Relaxed structures: Sb(0001) on W2C(111) (ζ-Fe2N structure)

The metal film is strained to fit the substrate, and the learned potential PET-MAD placed it. DFT then relaxed the substrate's upper half and the film's two nearest planes, with the rest of the film rigid.

The strained film alone (60 Sb atoms), relaxed in r2SCAN+rVV10:
60
Lattice="3.8487 6.9967 0 -17.1891 6.9967 0 0 0 31.4707" pbc="T T F"
Sb -15.73 7.128 14.492
Sb -15.002 9.952 14.569
Sb -12.351 7.368 14.712
Sb -1.087 1.451 14.91
Sb -1.071 5.097 14.895
Sb -9.484 7.012 15.016
Sb -10.647 10.874 15.019
Sb -0.007 7.791 15.299
Sb -6.746 10.068 15.597
Sb -5.427 6.04 15.856
Sb -3.139 9.281 16.185
Sb -12.823 9.639 16.389
Sb 0.258 3.286 16.654
Sb -14.097 6.16 16.688
Sb -9.186 9.227 16.805
Sb -2.936 5.185 17.132
Sb -9.951 5.333 17.238
Sb -5.469 8.359 17.48
Sb -7.135 4.671 17.738
Sb -1.46 7.652 17.795
Sb -5.377 3.616 20.281
Sb -1.17 3.616 20.281
Sb -16.075 7.114 20.281
Sb -11.868 7.114 20.281
Sb -7.66 7.114 20.281
Sb -3.453 7.114 20.281
Sb 0.755 7.114 20.281
Sb -14.151 10.613 20.281
Sb -9.944 10.613 20.281
Sb -5.736 10.613 20.281
Sb -3.214 2.45 21.791
Sb 0.994 2.45 21.791
Sb -13.912 5.948 21.791
Sb -9.704 5.948 21.791
Sb -5.497 5.948 21.791
Sb -1.289 5.948 21.791
Sb 2.918 5.948 21.791
Sb -11.987 9.446 21.791
Sb -7.78 9.446 21.791
Sb -3.572 9.446 21.791
Sb -1.05 1.284 24.063
Sb -11.748 4.782 24.063
Sb -7.541 4.782 24.063
Sb -3.333 4.782 24.063
Sb 0.874 4.782 24.063
Sb -14.031 8.28 24.063
Sb -9.824 8.28 24.063
Sb -5.616 8.28 24.063
Sb -1.409 8.28 24.063
Sb -12.107 11.779 24.063
Sb -5.377 3.616 25.573
Sb -1.17 3.616 25.573
Sb -16.075 7.114 25.573
Sb -11.868 7.114 25.573
Sb -7.66 7.114 25.573
Sb -3.453 7.114 25.573
Sb 0.755 7.114 25.573
Sb -14.151 10.613 25.573
Sb -9.944 10.613 25.573
Sb -5.736 10.613 25.573

The substrate's slab alone (36 C and 72 W atoms), relaxed in r2SCAN+rVV10:
108
Lattice="3.8487 6.9967 0 -17.1891 6.9967 0 0 0 31.4707" pbc="T T F"
C -6.449 4.571 5.5
C 0.563 4.571 5.5
C -9.613 11.567 5.5
W -13.69 6.705 5.623
W -6.677 6.705 5.623
W 0.336 6.705 5.623
C -14.986 8.263 5.622
C -7.973 8.263 5.622
C -0.96 8.263 5.622
W -11.383 4.711 5.773
W -4.371 4.711 5.773
W -14.547 11.707 5.773
W -8.442 4.457 6.158
W -1.429 4.457 6.158
W -11.606 11.454 6.158
C -1.279 2.38 6.342
C -9.911 6.001 6.308
C -2.898 6.001 6.308
C -11.456 9.376 6.342
C -4.443 9.376 6.342
C -13.075 12.998 6.308
W -6.193 2.601 6.373
W 0.819 2.601 6.373
W -9.357 9.597 6.373
W -3.351 2.369 6.717
W -13.527 9.366 6.717
W -6.515 9.366 6.717
W -11.395 7.369 6.924
W -4.382 7.369 6.924
W 2.631 7.369 6.924
W -15.512 7.06 7.44
W -8.499 7.06 7.44
W -1.487 7.06 7.44
W -6.206 5.139 7.73
W 0.806 5.139 7.73
W -9.37 12.136 7.73
W -10.394 4.931 8.267
W -3.382 4.931 8.267
W -13.558 11.927 8.267
W -1.153 3.022 8.517
W -11.329 10.019 8.517
W -4.316 10.019 8.517
C -3.234 2.855 8.732
C -11.83 6.405 8.719
C -4.818 6.405 8.719
C 2.195 6.405 8.719
C -13.41 9.852 8.732
C -6.398 9.852 8.732
W -5.315 2.727 8.983
W -15.492 9.723 8.983
W -8.479 9.723 8.983
W -13.243 7.821 9.302
W -6.231 7.821 9.302
W 0.782 7.821 9.302
C -6.735 4.201 9.532
C 0.277 4.201 9.532
C -15.33 7.7 9.532
C -8.317 7.7 9.532
C -1.305 7.7 9.532
C -9.899 11.198 9.532
W -0.231 0.566 9.736
W -10.407 7.563 9.736
W -3.395 7.563 9.736
W -8.189 5.632 10.058
W -1.176 5.632 10.058
W -11.353 12.629 10.058
W -12.258 5.296 10.5
W -5.246 5.296 10.5
W 1.767 5.296 10.5
W -3.041 3.548 10.734
W -13.217 10.545 10.734
W -6.205 10.545 10.734
W -7.273 3.201 11.272
W -0.261 3.201 11.272
W -10.437 10.198 11.272
W -15.172 8.274 11.576
W -8.16 8.274 11.576
W -1.147 8.274 11.576
C -0.083 1.091 11.737
C -10.26 8.087 11.737
C -3.247 8.087 11.737
W -2.21 0.985 11.977
W -12.386 7.981 11.977
W -5.374 7.981 11.977
W -10.095 6.009 12.23
W -3.082 6.009 12.23
W -13.259 13.006 12.23
W -7.299 5.76 12.553
W -0.286 5.76 12.553
C -12.202 6.026 12.635
C -5.189 6.026 12.635
C 1.823 6.026 12.635
W -10.463 12.757 12.553
C -3.605 2.402 12.686
C -13.781 9.399 12.686
C -6.769 9.399 12.686
W -5.038 3.948 12.848
W 1.975 3.948 12.848
W -8.202 10.944 12.848
W -2.131 3.694 13.253
W -12.307 10.69 13.253
W -5.295 10.69 13.253
C -7.049 3.896 13.537
C -0.036 3.896 13.537
C -10.213 10.893 13.537
W 0.085 1.893 13.554
W -10.091 8.89 13.554
W -3.079 8.89 13.554

The strained film alone (60 Sb atoms), relaxed in r2SCAN+rVV10:
60
Lattice="3.8487 6.9967 0 -17.1891 6.9967 0 0 0 31.4707" pbc="T T F"
Sb -3.271 1.519 15.235
Sb -9.762 5.017 15.235
Sb -5.554 5.017 15.235
Sb -1.347 5.017 15.235
Sb -16.252 8.515 15.235
Sb -12.045 8.515 15.235
Sb -7.837 8.515 15.235
Sb -3.63 8.515 15.235
Sb -14.328 12.014 15.235
Sb -10.12 12.014 15.235
Sb -7.627 3.875 16.823
Sb -3.419 3.875 16.823
Sb 0.788 3.875 16.823
Sb -14.118 7.374 16.823
Sb -9.91 7.374 16.823
Sb -5.703 7.373 16.823
Sb -1.495 7.373 16.824
Sb 2.712 7.374 16.823
Sb -12.193 10.872 16.823
Sb -7.986 10.872 16.823
Sb -5.626 2.831 19.531
Sb -1.419 2.831 19.531
Sb -12.117 6.329 19.531
Sb -7.909 6.329 19.531
Sb -3.702 6.329 19.531
Sb 0.506 6.329 19.531
Sb -14.4 9.828 19.531
Sb -10.193 9.828 19.531
Sb -5.985 9.828 19.531
Sb -12.476 13.326 19.531
Sb -3.463 1.665 21.041
Sb 0.745 1.665 21.041
Sb -9.953 5.163 21.041
Sb -5.746 5.163 21.041
Sb -1.538 5.163 21.041
Sb 2.669 5.163 21.041
Sb -12.237 8.662 21.041
Sb -8.029 8.662 21.041
Sb -3.821 8.662 21.041
Sb -10.312 12.16 21.041
Sb -7.79 3.997 23.313
Sb -3.582 3.997 23.313
Sb 0.625 3.997 23.313
Sb -14.281 7.496 23.313
Sb -10.073 7.496 23.313
Sb -5.865 7.496 23.313
Sb -1.658 7.496 23.313
Sb 2.55 7.496 23.313
Sb -12.356 10.994 23.313
Sb -8.149 10.994 23.313
Sb -5.626 2.831 24.823
Sb -1.419 2.831 24.823
Sb -12.117 6.329 24.823
Sb -7.909 6.329 24.823
Sb -3.702 6.329 24.823
Sb 0.506 6.329 24.823
Sb -14.4 9.828 24.823
Sb -10.193 9.828 24.823
Sb -5.985 9.828 24.823
Sb -12.476 13.326 24.823
